Relaxed structures: Ni3Mn on amorphous SiO2

The learned potential PET-MAD made the oxide and the electrode by melting and quenching. DFT then relaxed the atoms toward forces of 0.1 eV/Å.

A periodic stack of oxide and electrode (Mn27Ni81O68Si34), relaxed in r2SCAN:
210
Lattice="10.5 0 0 0 10.5 0 0 0 27.0165" pbc="T T T"
Si 0.659 6.586 0.105
O 1.294 2.3 0.325
Si 0.359 3.647 0.429
O 7.27 10.251 0.541
O 4.596 8.597 0.685
O 0.888 5.124 0.778
O 0.772 10.245 0.879
O 0.206 7.662 1.228
Si 5.513 5.642 1.333
O 9.697 3.385 1.536
O 6.741 6.764 1.493
O 4.021 6.253 1.55
Si 3.895 7.847 1.94
Si 0.901 8.973 1.89
Si 7.3 0.029 2.101
O 5.991 1.011 2.238
O 2.429 8.498 2.176
O 8.78 0.603 2.477
O 6.07 4.838 2.671
O 8.733 5.488 2.89
Si 7.216 6.037 2.909
Si 9.425 4.032 2.998
O 7.069 9.295 3.124
O 4.703 7.957 3.325
O 0.143 9.425 3.272
Si 9.884 0.324 3.64
Si 5.479 1.149 3.755
O 0.546 1.469 3.768
O 8.446 3.053 3.814
O 0.346 4.096 3.802
O 4.21 2.148 3.943
Si 6.068 8.43 4.092
O 6.959 7.005 4.164
O 4.944 10.213 4.377
O 6.789 1.454 4.598
Si 0.651 2.794 4.734
O 9.036 0.498 5.065
Si 8.233 2.087 5.119
Si 3.546 2.159 5.43
O 2.126 2.943 5.404
O 5.906 8.645 5.738
O 9.905 2.678 5.802
O 3.374 0.671 6.024
Si 4.636 9.982 6.083
O 4.745 2.881 6.346
O 7.453 2.728 6.46
Mn 3.696 6.432 6.734
O 5.813 0.512 6.854
Ni 8.411 8.078 7.053
Ni 9.389 10.366 7.072
Si 6.038 2.163 7.215
Ni 6.064 7.563 7.457
Ni 10.1 2.51 7.697
Ni 4.865 4.384 7.774
Ni 3.836 8.621 7.802
Mn 7.138 9.848 8.044
Ni 8.026 3.729 8.203
Ni 1.707 9.461 8.188
Ni 9.183 6.275 8.262
Ni 1.872 7.003 8.313
Mn 2.517 4.624 8.655
Ni 6.825 5.687 8.74
Ni 10.053 8.606 8.667
Ni 0.145 4.691 8.758
Ni 4.63 0.17 8.863
Ni 8.344 1.313 8.852
Ni 3.677 2.407 8.893
Ni 0.125 0.552 8.954
Mn 4.42 6.406 9.198
Ni 6.142 2.296 9.332
Ni 1.273 2.569 9.338
Mn 7.931 7.763 9.577
Ni 5.534 8.496 9.633
Ni 2.495 0.53 9.798
Ni 9.509 3.074 9.939
Mn 4.854 4.111 10.209
Ni 0.477 6.799 10.18
Mn 2.792 8.37 10.167
Ni 6.535 0.163 10.278
Ni 8.85 10.037 10.315
Ni 7.377 3.923 10.536
Ni 0.787 9.485 10.64
Ni 8.936 5.602 10.665
Ni 2.705 3.335 10.945
Ni 4.484 1.627 10.97
Ni 0.616 4.454 11.028
Mn 6.434 6.11 11.078
Ni 7.91 1.687 11.281
Mn 2.65 5.859 11.293
Ni 4.47 9.88 11.314
Mn 0.026 1.3 11.359
Ni 4.55 7.487 11.645
Ni 9.572 8.168 11.566
Mn 6.741 8.781 11.767
Ni 2.36 1.016 12.064
Ni 6.019 2.993 12.231
Ni 9.362 3.317 12.272
Ni 4.672 5.068 12.373
Ni 1.178 7.456 12.474
Ni 6.143 0.572 12.717
Ni 8.031 6.979 12.706
Mn 8.599 10.396 12.82
Ni 3.77 2.84 12.917
Ni 7.542 4.75 12.923
Mn 10.072 5.645 12.917
Mn 2.763 9.169 12.872
Ni 0.445 9.83 12.959
Mn 1.266 3.121 13.075
Ni 3.44 6.871 13.63
Ni 5.126 8.983 13.58
Ni 4 0.585 13.73
Mn 5.88 6.688 13.723
Ni 7.592 2.12 13.81
Ni 10.024 1.487 13.998
Ni 1.677 5.343 14.156
Mn 9.796 7.98 14.181
Ni 7.423 8.777 14.194
Ni 1.747 0.726 14.384
Ni 4.108 4.615 14.524
Mn 9.087 3.769 14.601
Ni 5.23 2.393 14.747
Mn 6.49 4.366 15.031
Mn 1.679 7.731 15.022
Ni 2.884 2.72 15.076
Ni 5.856 0.173 15.225
Ni 8.281 0.294 15.314
Mn 8.061 6.452 15.304
Ni 3.74 8.908 15.438
Ni 0.025 9.982 15.392
Ni 0.707 3.3 15.493
Mn 0.038 5.676 15.894
Mn 4.353 6.479 15.954
Ni 3.494 0.715 16.079
Mn 6.124 8.401 16.148
Ni 7.171 2.318 16.224
Ni 8.533 8.636 16.426
Ni 9.447 2.072 16.483
Mn 2.423 4.807 16.458
Ni 1.161 1.274 16.664
Ni 4.888 3.924 16.755
Ni 8.434 4.376 16.753
Ni 1.928 9.579 16.803
Ni 0.203 7.973 16.907
Ni 5.258 1.627 17.234
Ni 7.119 0.018 17.34
Ni 2.576 7.364 17.331
Ni 2.981 2.639 17.45
Ni 4.748 9.845 17.484
Ni 9.69 10.435 17.469
Mn 6.442 5.779 17.575
Ni 8.91 6.561 17.781
Mn 0.578 3.356 17.945
Ni 0.856 5.875 18.09
Ni 4.86 7.572 18.058
Ni 3.836 5.438 18.226
Ni 7.171 8.232 18.278
O 8.59 5.152 19.52
O 0.703 3.441 20.022
Si 10.288 4.92 19.965
O 0.666 6.394 20.064
O 1.915 1.083 21.103
Si 8.151 5.276 21.146
O 1.934 8.734 21.189
Si 0.979 2.435 21.321
Si 1.378 7.178 21.343
O 8.063 6.865 21.441
O 9.117 9.235 21.382
O 9.996 1.686 21.466
O 9.648 4.73 21.543
O 6.85 4.511 21.738
O 2.511 6.082 21.768
Si 9.5 0.21 22.037
Si 1.811 10.188 21.987
Si 9.113 7.82 22.232
O 1.751 3.485 22.378
O 0.132 7.269 22.353
O 4.295 4.225 22.58
O 8.058 0.505 22.678
Si 2.755 4.775 22.734
O 0.374 10.253 22.789
Si 5.867 3.957 22.943
O 6.214 2.372 23.179
O 2.863 10.341 23.203
Si 7.475 1.53 23.762
O 8.634 7.75 23.766
O 8.712 2.531 24.121
O 2.539 5.49 24.209
O 6.194 4.7 24.327
O 2.013 8.243 24.391
Si 2.435 9.814 24.686
Si 2.711 6.896 25.029
O 7.209 0.658 25.1
O 4.271 7.253 25.299
Si 8.77 7.368 25.335
O 1.352 0.281 25.427
O 6.188 8.867 25.598
O 3.74 9.829 25.623
Si 9.025 2.766 25.69
O 7.668 6.248 25.742
Si 6.831 4.865 25.804
O 10.238 3.795 25.941
O 10.153 6.707 25.859
O 8.692 8.867 25.97
Si 7.393 9.835 26.036
Si 4.7 8.615 26.092
O 7.689 3.536 26.231
O 9.594 1.354 26.36
O 2.124 6.874 26.529
Si 0.641 0.895 26.762
O 5.639 4.943 26.905

A periodic stack of oxide and electrode (Mn27Ni81O68Si34), relaxed in r2SCAN:
210
Lattice="10.5 0 0 0 10.5 0 0 0 24.7003" pbc="T T T"
O 8.783 2.696 0.21
Si 6.378 4.958 0.253
Si 3.604 6.021 0.442
O 2.778 4.626 0.638
O 5.184 9.781 0.628
Si 3.842 0.212 0.747
Si 0.071 7.237 0.7
O 7.759 9.93 0.732
O 0.446 5.659 0.807
O 5.133 5.768 0.826
O 8.953 7.296 0.814
O 2.595 9.722 0.973
O 0.674 2.953 1.099
Si 1.339 4.431 1.357
O 7.549 5.054 1.369
Si 9.677 2.44 1.528
O 3.093 7.121 1.489
Si 8.17 6.43 1.934
O 0.782 8.115 1.881
O 9.518 0.877 2.033
O 3.899 1.288 1.974
Si 2.369 8.476 1.969
Si 8.069 0.096 2.176
O 7.03 1.304 2.48
O 6.951 7.256 2.584
O 9.152 3.399 2.725
O 1.48 4.501 2.966
O 9.305 6.232 3.066
O 5.37 3.159 3.257
Si 4.159 2.02 3.395
O 3.049 8.958 3.355
O 7.822 9.545 3.412
Si 6.495 2.065 3.797
Si 7.015 8.186 3.902
O 2.787 2.492 4.091
Si 9.149 3.388 4.343
Si 1.61 3.612 4.311
O 5.21 1.121 4.401
O 5.472 8.293 4.4
O 7.773 2.524 4.703
O 0.175 2.889 4.702
Si 9.301 6.356 4.676
Si 3.825 8.404 4.684
O 3.005 7.005 4.974
O 8.053 7.43 5
O 8.928 4.812 5.106
O 0.281 6.743 5.19
O 2.006 4.678 5.447
Si 1.766 6.291 5.868
O 3.641 9.384 5.952
Ni 4.91 0.354 6.505
Ni 5.968 4.132 6.706
Ni 3.74 5.066 7.232
Ni 5.545 6.515 7.302
Ni 7.571 7.844 7.279
Ni 7.086 10.312 7.441
Ni 3.198 7.959 7.462
Ni 2.617 0.503 7.62
Mn 4.114 2.589 7.63
Ni 6.503 2.066 7.794
Ni 10.249 4.829 7.819
Ni 9.328 9.541 7.807
Ni 7.724 5.417 8.041
Ni 5.407 8.781 8.035
Ni 1.75 6.096 8.091
Ni 1.077 9.043 8.104
Ni 1.618 2.792 8.275
Mn 9.649 7.096 8.495
Ni 5.111 0.523 8.912
Ni 0.472 0.678 8.899
Ni 8.516 0.987 8.894
Mn 5.529 4.689 8.9
Ni 9.794 2.883 8.975
Ni 3.364 9.492 9.29
Ni 3.168 4.271 9.369
Ni 3.995 6.78 9.39
Ni 6.454 7.037 9.364
Ni 7.642 9.147 9.386
Ni 7.455 3.231 9.533
Mn 2.92 1.419 9.842
Mn 1.697 7.748 9.839
Ni 0.902 4.666 9.862
Ni 9.07 5.031 9.95
Mn 9.914 9.106 10.215
Mn 5.061 2.587 10.31
Ni 5.51 9.084 10.373
Ni 0.892 2.376 10.636
Mn 7.009 0.896 10.727
Ni 6.947 5.208 10.862
Ni 8.151 7.278 10.949
Ni 1.627 10.066 10.927
Ni 9.77 0.699 11.085
Mn 10.37 6.587 11.199
Mn 9.002 2.944 11.335
Mn 4.652 5.033 11.258
Ni 3.524 8.275 11.33
Ni 4.507 0.346 11.549
Mn 2.45 5.984 11.504
Ni 2.659 3.618 11.619
Ni 5.719 7.182 11.768
Ni 7.34 9.33 11.908
Ni 6.739 3.127 12.072
Ni 0.419 4.475 12.241
Ni 2.486 1.392 12.371
Ni 1.299 8.051 12.433
Ni 8.54 4.999 12.557
Ni 4.527 2.679 12.79
Mn 9.381 8.613 12.934
Mn 0.211 2.229 12.972
Ni 2.88 9.633 13.116
Ni 8.776 0.551 13.18
Ni 6.44 0.889 13.18
Ni 6.085 5.171 13.22
Ni 5.286 9.13 13.19
Mn 0.638 10.39 13.201
Ni 7.521 7.1 13.301
Ni 3.69 7.261 13.437
Mn 3.846 4.767 13.73
Ni 9.919 6.463 13.697
Ni 8.454 2.885 13.822
Ni 4.29 0.713 14.044
Ni 2.015 3.33 14.006
Mn 1.592 5.901 13.952
Ni 7.421 9.332 14.324
Ni 6.208 2.954 14.533
Ni 2.125 1.022 14.768
Mn 10.232 4.328 14.843
Mn 1.152 8.322 14.898
Mn 7.68 5.168 15
Mn 5.784 7.398 15.009
Ni 3.719 8.972 15.19
Ni 7.75 1.028 15.324
Mn 10.282 1.696 15.329
Ni 9.576 9.852 15.257
Mn 3.903 2.642 15.543
Mn 8.748 7.521 15.531
Ni 5.234 4.958 15.592
Ni 5.748 10.352 15.58
Mn 3.283 6.541 15.804
Ni 8.224 3.096 16.219
Mn 1.989 4.282 16.293
Ni 0.669 6.424 16.373
Ni 1.197 10.238 16.462
Ni 3.64 0.314 16.592
Ni 5.934 2.085 16.685
Ni 9.098 5.31 16.903
Ni 7.633 9.489 16.928
Ni 1.856 1.906 17.028
Ni 2.445 8.355 17.115
Ni 5.158 8.689 17.137
Ni 10.367 3.281 17.193
Ni 10.211 8.571 17.159
Ni 6.694 4.505 17.267
Ni 9.742 0.707 17.401
Ni 4.276 3.978 17.541
Ni 4.972 6.307 17.554
Mn 7.332 6.983 17.602
Ni 2.487 5.958 17.943
O 6.834 0.093 18.699
O 1.874 1.657 19.058
O 8.991 1.4 19.153
Si 6.298 8.94 19.175
Si 0.151 1.719 19.348
O 6.019 6.976 19.312
O 4.294 2.473 19.563
O 1.459 5.581 19.641
Si 7.505 1.169 19.727
O 6.826 2.648 19.801
O 0.015 3.3 19.961
Si 2.93 1.944 20.26
O 7.609 8.642 20.338
O 5.239 4.748 20.427
Si 5.456 3.159 20.484
O 5.404 9.452 20.544
Si 1.153 4.224 20.625
O 0.315 0.706 20.655
Si 6.065 6.121 20.696
Si 1.444 6.573 21.006
O 2.354 3.243 21.058
O 7.547 5.612 21.146
O 2.933 7.111 21.143
O 7.4 0.567 21.242
O 3.248 0.75 21.281
O 0.447 7.805 21.265
Si 6.8 9.549 21.441
O 0.984 5.262 21.889
O 5.373 7.012 21.869
O 5.198 2.666 22.017
Si 0.063 0.493 22.213
Si 3.913 7.496 22.369
O 9.595 9.712 22.522
O 7.613 2.872 22.605
Si 8.206 5.732 22.625
Si 10.092 8.166 22.615
Si 3.011 0.039 22.712
O 8.835 7.197 22.684
O 3.686 9.06 22.74
O 10.092 1.932 22.81
O 1.421 0.008 22.94
O 9.306 4.591 23.045
O 6.681 9.221 23.04
Si 6.197 2.513 23.277
Si 9.028 3.017 23.34
O 3.486 6.591 23.64
O 6.971 5.686 23.653
O 6.323 1.082 23.934
O 3.607 0.884 23.98
O 0.479 7.856 23.951
Si 6.504 10.075 24.415
O 5.862 3.498 24.515

A periodic stack of oxide and electrode (Mn27Ni81O68Si34), relaxed in r2SCAN:
210
Lattice="10.5 0 0 0 10.5 0 0 0 26.8767" pbc="T T T"
O 5.046 5.225 0.2
Si 3.322 8.342 0.27
Si 4.974 3.679 0.668
O 9.179 3.808 0.658
Si 0.041 4.707 0.741
O 6.502 3.172 0.785
Si 5.646 6.561 0.896
O 6.897 9.875 0.895
O 1.397 3.859 1.013
O 4.418 7.575 1.18
O 2.551 9.417 1.18
Si 7.963 3.107 1.488
O 8.333 1.545 1.64
O 2.248 1.511 1.669
Si 2.413 3.079 1.997
O 3.971 3.586 1.951
O 10.307 5.739 1.961
Si 7.729 0.108 2.068
O 6.521 6.111 2.183
Si 2.311 0.029 2.305
O 8.943 9.612 2.422
O 7.739 3.844 2.921
O 0.93 10.193 3.05
O 6.747 0.347 3.322
O 3.499 0.048 3.401
Si 7.215 5.303 3.409
O 1.981 3.392 3.525
Si 10.11 6.249 3.477
O 10.493 7.801 3.532
Si 10.136 9.35 3.47
O 8.557 6.058 3.937
O 4.612 7.402 4.064
O 0.696 5.516 4.432
O 6.041 5.154 4.535
O 10.245 1.9 4.559
Si 1.894 4.485 4.707
Si 6.48 0.279 4.912
O 3.352 5.141 4.944
Si 4.72 6.006 4.946
O 9.629 9.835 4.932
Si 3.608 0.313 4.993
O 5.064 1.025 5.242
O 6.265 9.198 5.299
Si 4.894 8.315 5.428
Si 9.365 0.826 5.486
O 2.324 1.148 5.486
O 7.765 0.999 5.636
Si 0.967 1.989 5.692
O 3.676 9.35 5.715
O 1.413 3.538 5.979
O 4.947 6.916 6.329
O 10.431 1.176 6.736
Ni 1.42 4.746 7.782
Ni 1.981 7.003 8.228
Ni 6.623 8.498 8.195
Ni 7.783 6.437 8.279
Ni 0.048 10.453 8.3
Ni 8.916 8.604 8.416
Mn 5.121 10.442 8.402
Ni 6.106 4.673 8.563
Ni 7.667 0.379 8.739
Ni 5.666 2.24 8.695
Ni 4.049 6.087 8.828
Mn 10.157 6.348 8.806
Ni 2.615 9.586 8.821
Ni 3.324 1.352 9.084
Ni 3.826 3.746 9.055
Ni 7.809 2.954 9.215
Ni 9.97 3.971 9.165
Ni 1.467 2.809 9.284
Ni 0.651 8.53 9.399
Ni 4.629 8.415 9.479
Ni 9.701 1.688 9.684
Mn 1.887 5.156 10.022
Mn 6.164 6.625 10.07
Ni 7.995 5.083 10.176
Ni 1.279 0.63 10.271
Ni 2.681 7.608 10.39
Mn 6.751 9.329 10.408
Mn 9.389 9.843 10.361
Ni 8.62 7.401 10.523
Mn 5.783 3.648 10.684
Ni 5.177 1.23 10.757
Mn 7.626 1.373 11.087
Mn 3.426 10.12 11.057
Mn 3.038 2.661 11.157
Ni 10.096 5.013 11.25
Ni 4.046 5.508 11.199
Ni 0.575 6.998 11.216
Mn 0.336 2.743 11.626
Ni 1.239 9.197 11.681
Ni 8.261 3.588 11.921
Mn 4.681 7.835 11.917
Ni 10.085 0.522 12.204
Mn 6.322 5.281 12.434
Ni 6.996 7.819 12.415
Ni 9.633 8.419 12.444
Mn 1.942 5.051 12.604
Ni 8.001 9.989 12.555
Ni 1.768 0.739 12.703
Ni 8.611 6.055 12.711
Ni 2.456 7.438 12.746
Mn 5.649 10.209 12.676
Ni 4.2 3.889 12.928
Ni 3.963 1.39 12.997
Mn 6.178 2.413 13.154
Ni 8.579 1.82 13.481
Ni 2.107 2.919 13.642
Ni 10.203 4.173 13.573
Ni 3.501 9.403 13.583
Mn 0.311 6.686 13.655
Ni 4.421 6.322 13.759
Ni 1.128 9.042 14.115
Ni 7.848 3.957 14.257
Ni 0.211 1.891 14.391
Mn 8.357 8.175 14.439
Ni 9.696 10.272 14.436
Ni 6.811 6.301 14.579
Mn 7.289 0.191 14.686
Ni 5.539 4.384 14.787
Mn 5.587 8.452 14.755
Ni 4.933 0.465 14.93
Ni 3.13 4.797 14.957
Mn 2.373 0.554 15.091
Ni 3.985 2.599 15.083
Ni 9.049 5.808 15.092
Mn 2.526 7.346 15.314
Ni 6.329 2.333 15.629
Ni 0.906 5.352 15.604
Ni 10.325 7.726 15.817
Ni 9.787 3.64 15.9
Ni 8.55 1.682 16.122
Mn 1.735 2.952 16.151
Mn 4.922 6.27 16.289
Ni 3.834 9.38 16.302
Ni 0.281 0.808 16.459
Ni 7.357 4.51 16.529
Mn 9.004 9.673 16.654
Mn 7.616 7.231 16.799
Ni 1.412 9.149 16.803
Mn 6.34 10.443 16.954
Ni 4.925 3.872 17.073
Ni 4.492 1.504 17.156
Ni 2.91 5.216 17.296
Ni 9.402 5.62 17.358
Ni 1.125 6.724 17.486
Ni 2.369 0.699 17.607
Ni 3.265 7.62 17.713
Ni 5.566 8.145 17.703
Ni 6.765 2.467 17.92
Ni 0.751 4.325 17.873
Ni 8.943 3.34 18.02
Ni 9.64 7.88 18.084
Ni 2.883 3.002 18.182
Ni 6.198 5.682 18.192
Ni 8.591 0.926 18.328
Ni 0.471 2.026 18.351
Ni 4.289 9.994 18.49
Ni 7.6 9.18 18.551
Ni 6.23 0.617 19.184
O 10.453 7.657 19.858
O 0.737 2.192 20.423
O 0.346 5.027 20.647
O 1.568 9.965 20.799
Si 10.276 6.476 21.047
Si 0.491 8.748 21.005
Si 0.143 3.52 21.23
Si 1.438 1.011 21.368
O 9.088 3.252 21.444
O 9.605 9.417 21.5
O 8.766 6.346 21.613
O 2.766 1.776 21.918
O 3.588 7.07 22.038
O 0.739 7.444 22.011
O 6.521 3.09 22.061
O 6.396 7.505 22.226
O 8.195 0.878 22.291
Si 8.011 2.464 22.334
O 3.385 4.459 22.545
O 0.383 0.871 22.608
O 0.961 3.534 22.638
Si 9.503 0.022 22.665
Si 7.684 6.675 22.784
Si 2.513 3.118 22.851
Si 4.908 7.628 22.864
Si 3.309 5.935 23.23
O 7.051 5.357 23.448
O 4.679 9.14 23.374
Si 6.647 3.822 23.551
O 8.019 2.979 23.909
O 8.447 7.465 23.954
O 4.635 6.493 24.056
O 9.439 9.886 24.122
O 2.039 5.961 24.234
O 2.859 2.674 24.357
O 5.379 3.503 24.461
O 4.779 0.895 24.673
Si 9.394 8.437 24.819
Si 4.964 9.807 24.819
Si 4.319 2.395 24.984
O 0.365 7.828 24.968
O 6.49 9.482 25.235
Si 1.267 6.61 25.51
O 3.981 9.173 25.926
O 0.312 5.513 26.236
O 8.769 8.691 26.285
O 4.208 2.669 26.552
O 2.311 7.219 26.579
Si 7.188 8.854 26.552
O 6.638 7.358 26.789

A periodic stack of oxide and electrode (Mn27Ni81O68Si34), relaxed in r2SCAN:
210
Lattice="10.5 0 0 0 10.5 0 0 0 27.5782" pbc="T T T"
O 7.852 8.489 0.606
Si 9.297 7.75 0.715
Si 6.416 9.086 1.039
O 2.726 0.493 1.053
O 10.208 8.857 1.423
Si 5.477 1.519 1.455
O 6.337 0.157 1.551
O 9.54 6.386 1.601
O 6.125 2.963 1.944
O 3.856 4.537 2.232
O 1.672 6.165 2.176
O 5.979 8.093 2.195
O 0.567 0.567 2.255
Si 2.159 0.867 2.543
O 4.224 1.792 2.578
Si 0.138 5.812 2.671
Si 10.128 9.86 2.655
Si 4.779 3.355 2.843
O 0.023 4.209 2.908
Si 3.037 5.755 2.968
O 8.662 10.435 3.112
O 1.802 2.308 3.282
O 4.057 6.938 3.334
Si 5.532 7.557 3.614
O 2.712 10.236 3.595
Si 0.426 2.972 3.894
O 0.19 9.102 3.971
O 10.347 6.469 4.128
O 9.539 2.153 4.166
O 6.577 6.433 4.203
O 5.01 3.679 4.388
O 2.497 5.247 4.385
Si 8.565 0.873 4.455
O 5.553 8.768 4.663
O 6.996 1.208 4.795
Si 2.981 10.215 5.201
O 4.128 0.888 5.328
O 0.945 3.434 5.387
Si 0.075 9.556 5.513
O 9.28 0.031 5.676
Si 1.986 4.617 5.749
Si 10.136 6.554 5.716
Si 5.685 1.091 5.801
Si 7 6.267 5.777
O 1.467 10.327 5.891
Si 4.984 3.88 6.002
O 8.613 6.005 5.981
O 3.59 8.929 6.011
O 10.262 8.113 6.282
Si 5.342 8.701 6.347
O 6.056 5.051 6.353
O 0.953 5.769 6.419
O 3.408 4.173 6.478
O 5.582 2.499 6.608
O 6.6 7.605 6.587
O 5.967 10.25 6.702
Ni 3.732 8.174 7.907
Ni 1.277 6.281 8.447
Ni 9.758 7.819 8.437
Ni 5.474 10.413 8.613
Ni 4.578 5.761 8.908
Ni 7.092 5.717 9.001
Ni 1.461 8.701 8.98
Ni 3.011 3.784 9.222
Ni 0.534 3.246 9.279
Ni 9.591 5.5 9.33
Ni 8.158 3.562 9.43
Ni 5.494 8.218 9.521
Mn 1.545 0.773 9.582
Ni 7.517 9.772 9.648
Ni 6.641 1.621 9.734
Ni 3.532 9.752 9.699
Ni 4.043 1.675 9.812
Mn 9.143 1.356 9.851
Ni 5.807 3.913 9.986
Mn 3.044 7.118 10.023
Ni 8.1 7.551 10.076
Ni 9.997 9.609 10.233
Ni 1.365 5.159 10.484
Mn 0.188 7.277 10.639
Mn 5.779 6.392 10.927
Ni 5.531 10.431 11.01
Mn 9.838 3.738 11.225
Ni 3.838 4.807 11.166
Ni 8.014 5.346 11.165
Ni 1.834 9.138 11.264
Mn 2.118 2.976 11.394
Ni 7.449 2.759 11.588
Ni 4.177 8.418 11.748
Ni 8.186 10.401 11.737
Ni 6.557 8.525 11.832
Mn 3.293 0.463 11.855
Mn 5.024 2.452 11.865
Mn 0.413 0.641 12.147
Ni 8.901 8.122 12.19
Mn 2.161 6.367 12.429
Ni 6.095 4.559 12.465
Ni 10.167 5.905 12.661
Ni 4.51 6.294 12.963
Ni 0.633 8.354 13.008
Ni 6.514 0.86 13.129
Ni 8.822 1.709 13.109
Ni 0.124 3.199 13.319
Ni 8.392 4.207 13.32
Mn 7.374 6.484 13.355
Ni 4.031 3.97 13.522
Ni 4.894 9.8 13.642
Ni 2.205 2.204 13.704
Ni 9.416 9.854 13.77
Ni 3.01 8.117 13.869
Ni 2.252 10.276 13.857
Ni 7.298 8.991 14.002
Ni 1.84 4.591 14.066
Ni 4.319 1.505 14.195
Mn 6.449 2.995 14.385
Ni 9.385 7.52 14.464
Ni 5.346 7.707 14.544
Ni 0.207 1.053 14.601
Ni 1.129 6.784 14.683
Ni 10.031 5.053 14.898
Ni 5.624 5.262 14.862
Mn 7.838 0.69 15.179
Ni 9.035 2.818 15.194
Ni 3.421 6.092 15.207
Mn 0.78 9.185 15.452
Ni 0.879 3.042 15.612
Ni 7.817 4.836 15.683
Ni 7.364 7.189 15.717
Mn 3.466 3.519 15.913
Mn 3.84 9.172 15.933
Mn 2.252 0.995 16.034
Ni 6.293 9.404 16.137
Mn 5.316 1.171 16.281
Mn 8.771 9.154 16.299
Ni 1.49 5.165 16.391
Ni 5.249 6.78 16.722
Ni 2.148 7.547 16.694
Mn 10.072 6.857 16.763
Mn 10.102 1.227 16.981
Mn 9.769 4.188 17.21
Mn 7.714 2.443 17.26
Mn 5.855 4.309 17.276
Ni 1.652 2.931 17.776
Ni 7.674 6.135 17.757
Mn 3.284 5.693 17.907
Ni 0.192 9.428 17.884
Ni 2.509 9.64 17.893
Ni 3.42 1.307 18.049
Ni 4.986 10.045 18.073
Ni 6.517 8.145 18.177
Mn 7.513 10.451 18.322
Ni 4.039 7.916 18.364
Ni 5.632 1.863 18.53
Ni 3.852 3.509 18.534
Ni 8.943 8.055 18.565
Ni 1.025 7.318 18.726
Ni 1.157 0.962 18.829
Ni 1.122 4.9 18.785
Ni 9.866 2.715 18.967
Ni 7.945 4.174 18.967
Ni 5.502 6.002 18.992
Ni 9.577 5.836 19.052
Ni 7.607 2.035 19.837
Ni 5.862 3.744 19.777
Si 0.109 9.067 20.164
O 7.624 0.182 20.372
O 0.413 0.235 20.556
O 6.74 8.215 20.869
O 1.422 8.493 21.012
O 9.326 8.793 21.197
Si 7.824 9.404 21.309
O 5.239 5.932 21.396
O 2.65 6.239 21.419
O 4.127 8.345 21.537
Si 5.543 7.544 21.715
O 1.183 2.383 21.78
Si 2.593 7.818 21.828
Si 0.622 0.884 22.02
O 3.404 3.834 22.046
Si 3.841 5.39 22.113
Si 2.005 3.374 22.761
O 7.49 9.675 22.89
O 9.809 0.765 23.023
O 1.533 0.014 23.1
O 1.097 4.666 23.182
O 6.019 7.556 23.265
O 2.363 7.864 23.443
O 3.961 5.813 23.686
Si 6.846 8.723 24.02
O 2.317 2.594 24.144
Si 0.26 0.007 24.169
Si 3.077 6.893 24.534
O 10.002 6.286 24.554
Si 0.717 5.207 24.681
O 10.353 9.045 24.707
O 7.982 8.02 24.937
O 5.79 9.55 24.928
Si 9.543 7.714 25.213
O 1.958 6.035 25.332
O 0.482 1.082 25.372
Si 1.379 2.446 25.466
O 0.504 3.834 25.571
O 3.924 7.768 25.584
Si 4.638 9.158 25.998
O 3.524 10.337 26.16
O 2.38 2.231 26.71
O 9.789 7.487 26.792
Si 3.329 1.037 27.24
O 5.37 8.95 27.414
O 4.819 1.625 27.563
